Relaxed structures: Pt3Pd on amorphous SiO2

The learned potential PET-MAD made the oxide and the electrode by melting and quenching. DFT then relaxed the atoms toward forces of 0.1 eV/Å.

A periodic stack of oxide and electrode (O68Pd20Pt61Si34), relaxed in r2SCAN:
183
Lattice="10.5 0 0 0 10.5 0 0 0 26.3526" pbc="T T T"
O 4.061 8.473 0.07
O 2.126 6.432 0.184
Si 2.49 8.02 0.156
O 8.576 4.079 0.332
O 6.633 8.736 0.348
O 9.066 9.868 0.482
Si 5.208 9.515 0.563
Si 3.006 3.245 0.776
O 6.652 2.385 1.084
Si 7.988 8.927 1.219
O 1.87 8.866 1.378
O 2.382 1.996 1.586
Si 8.04 3.108 1.554
O 8.75 7.518 1.585
O 3.562 4.327 1.834
O 9.115 1.937 1.947
O 4.99 9.908 2.114
O 7.486 9.512 2.646
O 0.141 10.197 2.731
O 7.668 3.988 2.874
Si 1.614 9.467 2.87
Si 9.894 1.109 3.139
Si 8.907 7.153 3.142
Si 2.165 1.78 3.186
O 2.536 0.21 3.421
Si 3.717 4.268 3.441
Si 6.022 9.774 3.352
O 0.631 2.054 3.616
O 9.759 5.828 3.676
O 5.253 4.122 3.838
O 2.057 8.201 3.809
O 7.455 7.081 3.868
O 3.03 2.889 3.983
O 2.996 5.611 3.954
O 9.826 8.13 4.129
O 6.271 0.549 4.279
Si 6.795 3.963 4.263
O 5.327 8.65 4.264
O 8.907 0.855 4.366
Si 2.513 6.941 4.727
Si 10.163 6.764 5.01
O 7.194 2.699 5.144
Si 7.52 1.13 5.166
O 7.014 5.096 5.383
Si 7.401 6.632 5.441
O 1.146 6.541 5.555
O 3.715 7.282 5.739
Si 4.96 8.364 5.83
O 8.928 6.696 6.088
O 6.314 7.483 6.283
O 7.58 0.497 6.617
Pt 1.727 0.797 6.665
Pt 4.175 10.137 7.025
Pt 3.902 2.332 7.233
Pt 2.033 8.798 7.624
Pt 8.241 0.902 8.475
Pd 0.191 2.329 8.583
Pd 8.205 8.792 8.642
Pt 0.086 10.208 8.559
Pd 5.324 6.348 8.749
Pt 0.092 7.531 8.743
Pt 5.582 1.087 8.847
Pt 5.438 3.741 8.83
Pt 0.141 4.923 8.775
Pd 8.144 6.178 8.806
Pd 2.541 6.43 8.777
Pt 5.593 8.942 8.838
Pt 8.203 3.565 8.867
Pt 2.575 3.79 8.957
Pt 2.619 1.018 9.092
Pt 3.281 9.026 9.878
Pt 6.645 7.641 10.845
Pt 9.241 10.435 10.821
Pt 6.662 2.426 10.916
Pt 6.654 5.043 10.855
Pt 6.62 10.285 10.909
Pt 9.416 2.53 10.987
Pt 9.269 7.777 11.005
Pt 9.384 5.116 11.084
Pt 4.094 6.733 11.082
Pt 1.402 7.656 11.149
Pt 1.34 10.363 11.143
Pd 4.105 1.038 11.206
Pt 1.554 2.478 11.226
Pt 4.075 3.925 11.16
Pt 1.545 5.052 11.207
Pt 3.225 9.063 12.47
Pt 7.786 1.084 12.964
Pt 7.873 3.716 12.958
Pt 7.797 6.35 12.989
Pd 7.825 8.976 12.986
Pd 0.008 1.273 13.082
Pt 5.223 2.525 13.238
Pt 5.262 5.177 13.225
Pt 0.072 6.332 13.16
Pd 0.124 9.067 13.163
Pd 5.338 7.766 13.32
Pt 2.53 3.826 13.379
Pt 5.295 10.403 13.357
Pd 2.704 1.053 13.492
Pd 2.773 6.569 13.466
Pt 8.99 2.424 14.996
Pt 9.023 5.037 14.999
Pt 3.61 9.196 15.039
Pt 9.021 7.678 15.083
Pt 8.974 10.288 15.087
Pt 1.102 2.517 15.274
Pt 1.171 5.121 15.327
Pt 1.154 10.337 15.293
Pd 6.354 1.238 15.42
Pt 6.393 3.837 15.398
Pt 6.445 6.433 15.398
Pt 1.244 7.76 15.368
Pd 6.438 9.076 15.412
Pt 3.808 2.537 15.46
Pt 3.871 5.225 15.51
Pd 4.745 7.675 17.116
Pt 10.082 6.4 17.229
Pt 4.809 10.384 17.213
Pt 2.425 1.151 17.289
Pt 10.143 1.186 17.274
Pt 10.053 3.803 17.266
Pd 10.188 9.05 17.342
Pt 7.7 2.504 17.444
Pt 7.64 10.409 17.439
Pd 2.3 3.795 17.492
Pt 7.643 5.134 17.477
Pd 7.616 7.773 17.496
Pt 2.438 9.069 17.474
Pd 2.312 6.426 17.554
Pd 5.049 2.475 17.774
Pt 4.961 5.115 17.79
O 3.518 10.276 20.195
O 3.584 2.643 20.313
O 4.94 5.129 20.258
O 8.135 0.918 20.372
O 5.205 7.909 20.403
O 10.217 9.649 20.627
O 6.095 2.824 20.749
O 5.86 0.124 20.883
Si 4.754 9.424 20.866
Si 3.173 1.202 20.962
Si 4.705 3.645 20.97
O 1.57 1.166 21.129
Si 6.795 1.43 21.152
Si 5.16 6.478 21.219
Si 8.868 10.312 21.311
Si 0.635 0.002 21.72
O 7.792 9.312 22.013
O 6.476 6.096 22.141
O 3.869 6.473 22.214
O 9.794 0.622 22.429
O 3.963 1.199 22.409
O 4.268 9.143 22.394
O 4.232 3.959 22.497
O 7.365 1.711 22.65
O 1.431 9.588 22.773
Si 3.87 5.31 23.363
Si 4.37 10.433 23.372
Si 7.175 9.247 23.54
Si 6.536 6.277 23.799
O 5.957 10.338 23.797
O 6.466 7.873 23.921
O 8.75 3.559 24.049
Si 7.773 2.27 24.108
O 2.461 5.299 24.142
O 5.148 5.607 24.346
O 8.532 9.348 24.404
Si 1.69 9.8 24.36
O 3.184 10.465 24.492
O 7.817 5.795 24.672
O 6.362 2.576 24.841
O 0.425 0.073 25.031
O 8.562 1.286 25.115
O 1.782 8.387 25.098
Si 8.924 4.701 25.202
O 10.44 5.334 25.213
Si 9.334 10.402 25.331
Si 1.554 5.283 25.511
O 5.319 0.459 26.193
Si 5.663 2.042 26.2
O 4.246 2.801 26.214
O 1.836 3.862 26.216

A periodic stack of oxide and electrode (O68Pd20Pt61Si34), relaxed in r2SCAN:
183
Lattice="10.5 0 0 0 10.5 0 0 0 27.2226" pbc="T T T"
O 3.7 0.797 0.107
O 2.755 4.43 0.507
O 5.351 9.329 0.874
Si 6.756 8.561 1.031
O 10.162 8.439 1.115
Si 4.361 0.015 1.331
Si 0.61 7.143 1.319
O 7.901 9.649 1.336
O 10.246 5.794 1.632
O 1.671 2.234 1.742
O 10.031 0.528 1.887
Si 2.525 3.628 1.907
Si 9.367 9.556 2.004
O 3.106 9.747 2.016
O 5.172 1.12 2.188
O 6.636 7.457 2.243
Si 0.314 1.788 2.547
O 9.954 3.199 2.647
O 3.918 3.337 2.628
O 1.579 7.616 2.551
Si 0.047 4.721 2.823
O 1.66 4.57 2.896
O 4.099 7.42 2.965
Si 2.863 8.482 2.991
Si 4.775 2.173 3.35
Si 5.587 7.817 3.424
O 9.181 9.037 3.533
O 5.713 9.465 3.685
O 0.716 1.218 4.011
O 6.018 2.932 4.032
O 10.071 5.488 4.124
O 3.879 1.304 4.406
O 2.812 9.185 4.46
O 7.543 5.136 4.761
O 5.868 7.545 5.031
Si 3.37 0.014 5.232
Si 6.762 3.749 5.235
Si 9.008 8.934 5.15
Si 8.977 5.728 5.268
Si 6.027 9.189 5.284
Si 0.553 0.794 5.57
O 9.029 7.345 5.576
O 7.96 2.738 5.705
O 7.551 9.536 5.661
O 10.155 9.928 5.746
O 4.771 9.974 6.048
O 2.083 0.487 6.106
O 10.418 2.084 6.299
O 5.71 4.14 6.384
O 9.507 4.713 6.453
Si 9.184 3.073 6.739
Pd 3.836 4.729 7.768
Pd 3.28 8.082 8.075
Pt 6.516 4.226 8.316
Pt 4.846 10.142 8.365
Pt 5.454 6.659 8.647
Pd 10.348 4.822 8.718
Pt 1.272 9.521 8.816
Pt 4.79 2.317 8.888
Pt 8.714 2.849 8.929
Pt 8.038 6.273 9.159
Pt 10.385 7.375 9.15
Pt 2.168 6.032 9.303
Pt 6.901 8.715 9.307
Pt 9.206 9.774 9.335
Pd 7.085 0.829 9.393
Pt 2.205 3.394 9.524
Pt 0.287 1.404 9.56
Pt 2.845 0.817 9.764
Pd 4.503 4.843 10.456
Pt 3.749 7.646 10.588
Pt 6.674 3.132 10.671
Pt 4.966 10.162 10.883
Pt 0.033 3.758 11.071
Pt 6.293 6.923 11.267
Pt 0.455 9.811 11.31
Pd 8.893 7.788 11.403
Pd 8.878 1.682 11.476
Pt 0.741 6.372 11.505
Pt 4.261 2.324 11.579
Pd 8.219 4.978 11.601
Pd 7.434 10.038 11.906
Pd 1.686 1.7 12.129
Pt 2.377 4.416 12.099
Pt 2.847 9.467 12.251
Pt 5.775 4.287 12.868
Pt 4.074 6.315 12.857
Pt 5.399 8.688 13.099
Pt 6.861 1.912 13.21
Pt 10.105 0.435 13.505
Pt 9.389 3.466 13.454
Pt 0.8 8.346 13.457
Pt 4.46 0.686 13.647
Pt 9.549 6.131 13.61
Pt 6.99 6.518 13.787
Pt 8.647 8.721 13.888
Pt 3.587 3.176 14.048
Pt 1.636 5.851 14.128
Pt 1.041 2.456 14.608
Pt 3.248 8.051 14.651
Pt 2.074 10.469 14.697
Pt 6.724 10.246 14.783
Pt 7.268 4.076 15.056
Pd 8.538 1.681 15.305
Pd 4.764 5.338 15.325
Pt 5.749 7.821 15.648
Pd 5.496 2.135 15.71
Pt 10.228 4.68 15.756
Pt 10.236 7.67 15.782
Pt 2.397 4.302 16.13
Pt 10.327 10.314 16.12
Pt 4.335 9.987 16.205
Pt 2.873 1.707 16.52
Pt 8.086 6.204 16.564
Pd 2.078 6.953 16.634
Pd 8.06 8.953 16.682
Pd 0.331 2.29 17.16
Pt 8.513 3.582 17.445
Pd 1.947 9.715 17.498
Pt 6.204 4.813 17.675
Pt 8.563 0.892 17.815
Pt 10.238 6.112 18.018
Pt 4.022 3.465 18.146
Pt 6.307 7.42 18.12
Pt 6.264 10.112 18.115
Pt 6.359 2.237 18.16
Pt 4.019 6.12 18.224
Pd 10.058 8.753 18.324
Pt 4.076 8.726 18.552
Pd 4.034 0.893 18.732
Pt 1.837 4.814 18.651
Pd 1.827 7.493 19.247
O 0.216 3.611 19.97
O 6.078 6.234 20.909
O 4.919 1.436 20.994
O 2.397 2.569 21.032
O 8.53 4.79 21.005
O 0.272 1.017 21.085
Si 0.799 2.543 21.13
Si 10.124 4.623 21.18
O 0.107 8.74 21.204
Si 3.908 2.659 21.543
O 4.559 4.11 21.472
Si 7.526 5.902 21.633
O 0.248 6.073 21.62
O 8.421 7.234 21.828
Si 0.227 10.184 22.003
Si 5.279 5.397 22.114
Si 10.02 7.46 22.057
O 0.154 3.52 22.289
Si 4.95 0.788 22.519
O 4.211 9.855 22.618
O 6.727 5.183 22.901
O 1.577 10.126 22.894
O 9.368 10.198 22.913
O 3.956 2.011 23.058
O 4.195 6.102 23.05
O 6.345 0.828 23.324
O 10.2 7.884 23.639
Si 2.931 9.622 23.614
O 2.835 8.068 24.025
Si 9.251 9.129 24.159
O 0.043 2.033 24.422
Si 3.887 6.901 24.426
O 7.812 8.432 24.384
O 5.284 7.572 24.914
O 3.233 10.475 24.936
Si 6.451 0.964 24.957
O 7.929 1.533 25.335
Si 6.559 8.424 25.415
O 9.683 10.082 25.42
Si 9.531 1.228 25.472
O 5.166 1.821 25.467
O 3.215 5.892 25.504
O 6.207 9.994 25.585
O 2.452 2.336 25.672
Si 0.892 2.756 25.67
Si 3.652 1.266 25.81
O 0.968 4.383 25.838
Si 2.09 5.358 26.563
O 10.325 1.989 26.723
O 7.032 7.822 26.841
O 1.448 6.717 27.207

A periodic stack of oxide and electrode (O68Pd20Pt61Si34), relaxed in r2SCAN:
183
Lattice="10.5 0 0 0 10.5 0 0 0 27.5262" pbc="T T T"
Si 2.368 5.526 0.047
O 0.078 2.224 0.369
Si 1.052 9.706 0.426
O 0.795 5.656 0.466
Si 10.265 6.919 0.521
O 0.598 8.244 0.887
O 5.776 8.632 1.103
O 3.216 4.729 1.196
Si 3.39 3.103 1.337
O 9.098 6.808 1.623
O 1.062 0.201 1.694
Si 0.666 1.774 1.827
O 4.663 2.527 2.131
O 2.034 2.599 2.074
O 6.501 0.507 2.279
Si 6.263 9.377 2.443
Si 5.753 1.757 3.05
O 10.044 2.008 2.975
O 7.643 8.639 2.966
Si 8.746 7.425 3.079
O 4.916 9.204 3.344
O 6.655 2.95 3.68
O 10.175 7.792 3.813
O 8.14 6.186 3.917
O 2.628 0.306 4.129
O 5.091 1.029 4.343
Si 4.15 10.204 4.365
Si 9.816 2.488 4.526
O 9.854 4.12 4.505
O 4.041 4.833 4.787
O 1.651 6.043 4.862
Si 8.877 5.305 5.065
Si 0.488 7.187 5.113
O 0.565 1.798 5.295
O 8.385 2.126 5.284
Si 7.046 3.133 5.264
Si 2.034 1.136 5.427
O 3.104 2.322 5.693
Si 3.016 5.771 5.715
O 4.03 9.373 5.721
O 7.638 4.557 5.783
O 1.256 8.407 5.819
Si 4.074 3.58 5.891
O 9.803 6.352 5.916
O 5.618 3.069 6.1
O 3.384 7.147 6.468
O 2.025 0.048 6.633
Si 2.706 8.855 6.587
O 3.136 4.566 6.899
Pd 1.542 4.156 8.493
Pd 8.285 7.404 8.524
Pd 2.409 7.478 8.547
Pt 10.478 8.857 8.639
Pt 4.046 9.69 8.641
Pd 1.634 0.449 8.68
Pt 9.027 0.474 8.7
Pd 5.379 7.143 8.745
Pt 6.755 9.734 8.725
Pt 5.39 1.429 9.104
Pt 9.343 4.643 9.213
Pt 5.417 3.922 9.707
Pt 7.768 2.591 9.898
Pt 0.158 2.527 9.998
Pt 3.06 2.572 10.046
Pt 3.466 5.494 10.185
Pt 7.236 5.616 10.213
Pt 0.796 5.852 10.323
Pt 4.032 8.152 10.795
Pt 6.689 8.163 10.824
Pt 1.416 8.35 10.782
Pt 9.293 8.154 10.853
Pd 4.052 0.381 11.175
Pt 1.445 0.519 11.191
Pt 6.686 0.465 11.202
Pt 9.31 0.544 11.214
Pt 1.541 3.836 12.049
Pd 9.406 3.823 12.134
Pt 4.199 3.857 12.199
Pd 6.791 3.852 12.227
Pd 5.3 6.444 12.491
Pd 2.65 6.516 12.556
Pt 7.934 6.552 12.648
Pt 0.028 6.54 12.683
Pd 5.391 9.242 12.987
Pt 0.081 9.3 12.999
Pt 2.752 9.281 12.969
Pd 7.986 9.322 13.018
Pt 0.086 1.585 13.319
Pt 5.33 1.616 13.26
Pt 7.979 1.565 13.32
Pd 2.704 1.663 13.253
Pt 1.406 4.988 14.495
Pt 9.259 4.983 14.519
Pt 4.011 5.019 14.556
Pt 6.625 5.053 14.584
Pd 4.071 7.641 14.791
Pt 1.442 7.651 14.815
Pt 6.678 7.698 14.883
Pt 9.277 7.765 14.857
Pt 1.337 10.36 15.091
Pt 4.056 10.36 15.093
Pt 6.758 10.358 15.152
Pt 9.267 2.525 15.404
Pt 1.386 2.562 15.401
Pt 4.018 2.553 15.374
Pt 6.644 2.558 15.351
Pt 0.124 6.117 16.732
Pt 2.711 6.109 16.829
Pt 5.327 6.121 16.796
Pt 7.963 6.157 16.775
Pt 0.069 8.85 16.927
Pt 2.757 8.832 16.939
Pd 5.418 8.804 17.025
Pd 8.013 8.789 17.153
Pt 0.028 0.917 17.283
Pt 7.998 0.858 17.277
Pt 5.396 0.902 17.378
Pt 2.718 0.958 17.374
Pt 7.947 3.515 17.443
Pt 5.306 3.519 17.472
Pt 0.107 3.575 17.496
Pt 2.685 3.572 17.481
Pt 9.207 5.297 18.931
Pt 6.645 5.221 19.001
Pt 0.228 7.31 19.005
Pd 3.997 5.216 19.085
Pd 1.315 9.873 19.08
Pd 4.097 9.907 19.138
Pt 2.781 7.529 19.172
Pd 5.42 7.515 19.254
O 7.403 1.554 20.219
O 9.776 2.58 20.835
O 9.872 10.425 20.83
Si 8.875 1.239 20.967
O 10.406 7.638 21.224
O 5.458 0.225 21.522
O 0.523 4.95 21.515
Si 6.594 1.401 21.661
Si 10.124 9.158 21.854
Si 10.264 3.573 22.001
Si 0.513 6.428 22.199
O 8.052 1.066 22.395
O 8.703 8.956 22.545
O 5.906 2.517 22.647
O 1.973 6.977 22.648
O 3.598 9.077 22.686
O 0.919 9.372 22.835
O 9.01 4.058 22.944
Si 4.881 10.024 22.897
O 0.739 2.689 22.957
Si 2.222 8.462 23.291
O 10.054 6.361 23.509
O 6.172 9.23 23.454
Si 7.749 9.12 23.816
O 4.459 0.737 23.896
Si 5.327 2.106 24.132
Si 9.43 5.017 24.201
Si 0.673 2.779 24.576
O 7.905 7.761 24.616
O 8.248 10.335 24.742
O 4.471 3.271 24.842
O 2.338 8.329 24.9
O 0.161 4.278 24.957
O 6.485 1.734 25.184
O 10.128 1.769 25.239
O 2.097 2.388 25.178
O 8.225 5.334 25.225
Si 7.375 0.59 25.871
Si 3.245 3.242 25.904
Si 8.114 6.827 25.879
O 4.648 8.417 26.148
O 2.666 4.719 26.193
Si 3.063 8.332 26.358
O 9.527 7.086 26.617
O 6.598 9.911 26.612
Si 9.899 1.289 26.758
O 6.863 7.148 26.843
O 10.478 10.285 26.891
O 8.306 1.298 26.974
Si 5.98 8.503 27.051
O 2.496 9.583 27.221
O 3.576 2.55 27.332
O 2.856 7.018 27.261

A periodic stack of oxide and electrode (O68Pd20Pt61Si34), relaxed in r2SCAN:
183
Lattice="10.5 0 0 0 10.5 0 0 0 26.6118" pbc="T T T"
Si 2.104 2.145 0.11
O 4.151 8.602 0.071
Si 8.109 3.949 0.218
O 6.786 4.864 0.305
O 0.734 2.698 0.775
O 9.428 4.675 0.808
Si 5.3 5.283 0.773
O 8.806 8.659 0.934
O 3.323 2.115 1.133
O 7.931 2.598 1.084
O 1.445 5.164 1.375
Si 0.258 4.068 1.498
O 5.291 6.72 1.52
Si 4.212 7.926 1.56
O 4.733 4.205 1.823
O 2.761 7.366 1.982
O 5.716 1.763 2.092
Si 4.387 2.677 2.198
O 0.142 7.242 2.311
Si 9.735 8.571 2.251
O 0.233 9.843 2.309
Si 1.538 6.423 2.402
Si 7.221 2.204 2.476
O 4.649 9.033 2.638
O 0.013 3.838 3.091
O 8.097 1.05 3.208
O 1.671 1.259 3.326
O 7.114 3.457 3.529
O 8.749 8.716 3.526
O 3.81 2.646 3.706
Si 0.829 10.434 3.681
O 8.181 6.165 3.816
O 1.682 5.731 3.872
Si 5.138 9.174 4.167
O 5.575 0.202 4.417
Si 0.782 4.466 4.394
Si 7.875 7.683 4.384
O 6.346 8.134 4.443
Si 2.533 2.029 4.478
O 1.677 9.332 4.492
O 10.185 0.363 4.738
Si 8.741 0.994 4.712
O 1.672 3.288 5.073
Si 7.371 3.315 5.134
O 8.79 2.518 5.278
Si 8.709 5.734 5.333
O 4.002 8.873 5.28
O 10.172 5.077 5.414
O 2.887 0.876 5.573
O 7.751 0.227 5.752
Si 6.184 0.761 5.819
O 6.204 2.397 5.765
Si 2.646 9.708 5.783
O 7.572 4.716 5.906
O 8.506 7.28 5.875
O 5.419 0.248 7.1
Pd 4.896 8.648 7.622
Pt 0.922 0.849 7.873
Pt 5.881 6.155 7.928
Pt 2.106 8.972 7.876
Pd 8.624 1.134 8.232
Pt 3.226 6.514 8.257
Pd 9.876 9.168 8.408
Pt 4.391 4.086 8.552
Pt 0.596 6.791 8.724
Pd 5.638 1.576 8.763
Pt 1.67 4.38 8.999
Pt 7.116 9.538 9.082
Pd 8.269 7.082 9.151
Pt 2.917 2.006 9.262
Pd 9.482 4.723 9.463
Pt 4.039 10.062 9.711
Pt 0.118 2.356 9.871
Pt 5.451 7.594 10.024
Pt 6.764 5 10.099
Pt 1.315 10.388 10.258
Pt 7.875 2.622 10.386
Pd 2.535 7.951 10.453
Pt 9.062 0.177 10.681
Pt 3.842 5.495 10.766
Pt 5.092 2.982 10.924
Pt 10.221 8.199 10.948
Pd 6.252 0.498 11.218
Pt 0.979 5.796 11.272
Pt 2.194 3.389 11.576
Pt 7.495 8.522 11.59
Pt 3.372 0.971 11.845
Pt 8.639 6.112 11.826
Pt 9.805 3.705 12.117
Pt 4.604 8.954 12.13
Pt 0.515 1.283 12.445
Pd 5.888 6.466 12.451
Pd 7.037 4.018 12.641
Pt 1.74 9.287 12.655
Pt 8.227 1.506 12.912
Pt 3.022 6.81 12.91
Pt 4.253 4.377 13.208
Pt 9.447 9.554 13.172
Pt 5.396 1.929 13.437
Pt 0.099 7.133 13.462
Pt 1.346 4.73 13.766
Pt 6.587 9.921 13.764
Pt 2.575 2.32 14.086
Pd 7.722 7.545 14.305
Pt 3.705 10.352 14.29
Pt 9.001 5.077 14.371
Pd 10.28 2.624 14.616
Pt 4.964 7.882 14.587
Pt 0.947 0.143 14.903
Pd 7.462 2.894 15.033
Pt 6.164 5.441 15.022
Pt 2.148 8.162 15.09
Pt 8.618 0.377 15.314
Pd 3.335 5.758 15.44
Pt 9.849 8.458 15.663
Pt 5.828 0.806 15.815
Pt 4.518 3.39 15.772
Pt 0.598 6.058 16.034
Pd 1.793 3.74 16.429
Pt 2.927 1.361 16.659
Pd 4.107 9.349 16.658
Pd 8.495 6.354 16.794
Pt 9.62 3.953 16.859
Pt 6.384 7.743 16.852
Pt 0.236 1.601 17.139
Pt 7.014 4.205 17.25
Pt 1.373 9.741 17.394
Pt 8.095 1.804 17.569
Pd 4.856 5.587 17.603
Pt 2.529 7.077 17.569
Pt 9.106 9.915 17.764
Pt 5.41 2.149 17.939
Pt 6.499 10.065 18.02
Pd 10.395 7.635 18.211
Pt 4.636 8.042 18.778
Pd 3.799 0.191 18.896
Pt 2.122 8.522 19.603
O 5.524 3.86 19.764
O 8.113 2.988 20.643
O 3.252 2.111 20.701
O 0.458 3.166 20.688
Si 4.35 3.376 20.851
Si 6.746 3.844 20.942
O 3.056 4.408 21.016
Si 2.006 3.134 21.235
Si 9.546 2.564 21.34
O 7.189 5.354 21.335
O 9.804 0.956 21.384
O 9.321 6.985 21.433
O 0.809 9.165 21.448
O 5.576 3.24 21.982
Si 10.365 7.973 22.177
Si 8.067 6.332 22.282
Si 10.485 10.361 22.336
O 1.827 2.829 22.809
O 9.308 3.005 22.867
O 7.213 7.553 22.917
O 9.498 9.184 22.907
O 0.731 7.104 23.227
O 8.681 5.474 23.503
O 0.782 0.493 23.595
O 2.933 4.905 23.825
Si 1.855 3.744 24.13
Si 9.315 4.094 24.053
O 5.468 9.278 24.222
O 3.81 7.277 24.349
Si 6.833 8.335 24.281
O 0.363 4.292 24.456
Si 0.928 7.456 24.815
O 1.655 8.903 24.892
Si 3.258 5.925 25.02
O 7.94 9.186 25.042
Si 1.009 10.362 25.097
Si 4.77 8.202 25.249
O 8.421 3.575 25.281
O 2.451 3.051 25.437
O 6.172 7.324 25.398
O 9.977 7.577 25.505
O 1.81 6.379 25.612
O 10.095 10.224 25.852
Si 9.181 8.906 26.002
O 1.956 0.68 26.076
O 4.253 5.35 26.138

A periodic stack of oxide and electrode (O68Pd20Pt61Si34), relaxed in r2SCAN:
183
Lattice="10.5 0 0 0 10.5 0 0 0 27.3112" pbc="T T T"
O 5.819 4.34 0.043
Si 0.706 6.035 0.116
O 1.246 1.762 0.466
O 7.47 9.74 0.525
Si 0.327 3.127 0.57
O 4.643 8.068 0.674
O 0.931 4.593 0.827
O 0.894 9.652 0.803
O 0.199 7.132 1.198
Si 5.652 5.129 1.447
O 4.122 5.683 1.451
O 6.878 6.254 1.571
O 9.676 2.999 1.721
Si 3.945 7.255 1.895
Si 0.977 8.408 1.85
O 2.46 7.85 2.097
Si 7.58 10.157 2.065
O 6.524 0.908 2.207
O 9.11 0.159 2.348
O 6.101 4.475 2.897
Si 7.216 5.728 3.128
O 7.231 8.971 3.104
Si 9.457 3.608 3.22
O 8.702 5.031 3.254
O 4.734 7.29 3.272
O 0.344 8.953 3.256
Si 5.508 0.641 3.433
O 4.925 9.669 3.413
Si 10.132 10.381 3.574
O 4.303 1.711 3.719
O 0.804 1.035 3.756
O 0.459 3.658 3.913
Si 5.897 8.266 3.927
O 8.613 2.543 4.133
O 6.931 6.847 4.229
Si 0.951 2.344 4.737
O 6.491 0.808 4.753
O 9.249 0.053 4.955
Si 3.827 1.677 5.269
Si 8.961 1.597 5.409
O 2.439 2.517 5.38
O 5.468 8.524 5.551
O 3.687 0.142 5.791
O 10.398 2.14 5.978
O 5.021 2.335 6.229
Si 6.316 1.324 6.257
Si 4.656 9.511 6.538
O 7.84 1.81 6.603
Pd 2.498 6.799 6.982
O 5.915 0.02 7.154
Pd 2.805 4.139 7.467
Pt 8.604 4.999 8.346
Pt 0.754 8.342 8.27
Pt 3.544 8.792 8.393
Pt 0.809 5.536 8.633
Pd 8.998 2.236 8.683
Pt 6.464 9.372 8.933
Pt 3.929 6.004 9.057
Pt 1.302 2.815 9.197
Pt 9.263 9.889 9.288
Pt 6.664 6.488 9.406
Pd 1.598 0.069 9.461
Pt 4.124 3.247 9.563
Pt 9.435 7.124 9.745
Pt 6.819 3.683 9.815
Pd 4.396 0.417 9.949
Pt 7.291 0.974 10.389
Pt 9.83 4.214 10.436
Pt 2.03 7.553 10.374
Pt 4.817 8.022 10.688
Pt 10.242 1.422 10.898
Pt 2.268 4.759 10.902
Pt 7.577 8.556 11.073
Pd 5.123 5.215 11.304
Pt 2.622 1.895 11.378
Pt 0.021 9.003 11.494
Pt 5.4 2.412 11.728
Pt 7.933 5.699 11.662
Pt 2.887 9.619 11.898
Pt 8.189 2.868 12.132
Pt 0.28 6.208 12.098
Pd 5.703 10.142 12.288
Pt 0.612 3.398 12.592
Pt 3.229 6.73 12.555
Pd 8.578 0.085 12.677
Pd 6.081 7.271 12.954
Pt 0.968 0.618 13.14
Pd 3.541 3.914 13.137
Pt 8.868 7.727 13.328
Pt 3.821 1.12 13.637
Pt 6.385 4.391 13.559
Pt 1.273 8.292 13.724
Pt 9.185 4.905 13.889
Pd 6.649 1.636 14.031
Pt 4.147 8.805 14.159
Pt 1.561 5.463 14.341
Pt 9.502 2.109 14.428
Pd 6.994 9.352 14.559
Pt 4.527 5.967 14.799
Pt 1.824 2.663 14.89
Pd 9.832 9.802 14.934
Pt 7.349 6.45 15.235
Pt 4.759 3.165 15.376
Pt 2.205 10.281 15.441
Pt 10.169 7.015 15.596
Pt 7.702 3.645 15.81
Pd 5.061 0.322 15.866
Pt 2.531 7.47 15.974
Pt 7.957 0.86 16.231
Pt 10.474 4.166 16.227
Pt 5.423 8.032 16.37
Pt 2.725 4.627 16.553
Pt 0.318 1.395 16.654
Pt 8.245 8.507 16.774
Pt 3.068 1.872 17.065
Pt 5.954 5.125 17.126
Pt 0.642 8.922 17.24
Pt 6.134 2.313 17.59
Pd 8.663 5.704 17.555
Pt 3.554 9.284 17.75
Pd 0.952 6.246 17.867
Pd 8.844 2.715 18.03
Pt 3.931 6.54 18.122
Pt 6.484 10.081 18.059
Pt 9.329 0.052 18.393
Pt 4.202 3.856 18.573
Pd 6.574 7.367 18.61
Pt 1.563 0.355 18.71
Pd 4.378 0.99 19.078
Pd 9.34 7.99 19.081
O 8.943 4.215 19.989
O 0.803 5.64 20.323
O 0.926 2.907 20.418
Si 0.001 4.222 20.631
O 2.086 0.472 21.403
O 2.085 8.101 21.413
Si 8.327 4.592 21.539
O 8.248 6.214 21.589
Si 1.516 6.542 21.57
O 9.181 8.625 21.631
Si 1.166 1.841 21.663
O 10.175 1.12 21.798
O 7.001 3.915 22.134
O 2.625 5.459 22.057
O 9.813 4.179 22.154
Si 1.941 9.536 22.252
Si 9.619 10.122 22.268
Si 9.22 7.193 22.473
O 0.263 6.715 22.558
O 1.913 2.865 22.757
O 4.42 3.653 22.908
O 8.192 10.45 22.914
O 0.481 9.594 22.996
Si 2.885 4.193 23.078
Si 5.972 3.358 23.313
O 6.318 1.768 23.482
O 2.96 9.731 23.48
Si 7.602 0.938 24.039
O 8.714 7.034 23.989
O 8.818 1.96 24.415
O 2.627 4.949 24.518
O 6.23 4.077 24.718
O 2.065 7.713 24.732
Si 2.525 9.283 24.994
O 7.323 0.037 25.341
Si 2.775 6.357 25.354
O 4.337 6.714 25.59
Si 8.851 6.745 25.595
O 1.482 10.326 25.702
O 6.284 8.295 25.939
O 3.853 9.301 25.888
Si 9.091 2.172 26
O 7.766 5.624 26.041
O 10.247 6.116 26.119
Si 6.917 4.248 26.182
O 8.781 8.264 26.172
Si 7.507 9.255 26.335
O 10.233 3.244 26.36
Si 4.779 8.069 26.393
O 7.728 2.873 26.539
O 9.675 0.758 26.625
O 2.18 6.312 26.844
Si 0.723 0.36 27.065
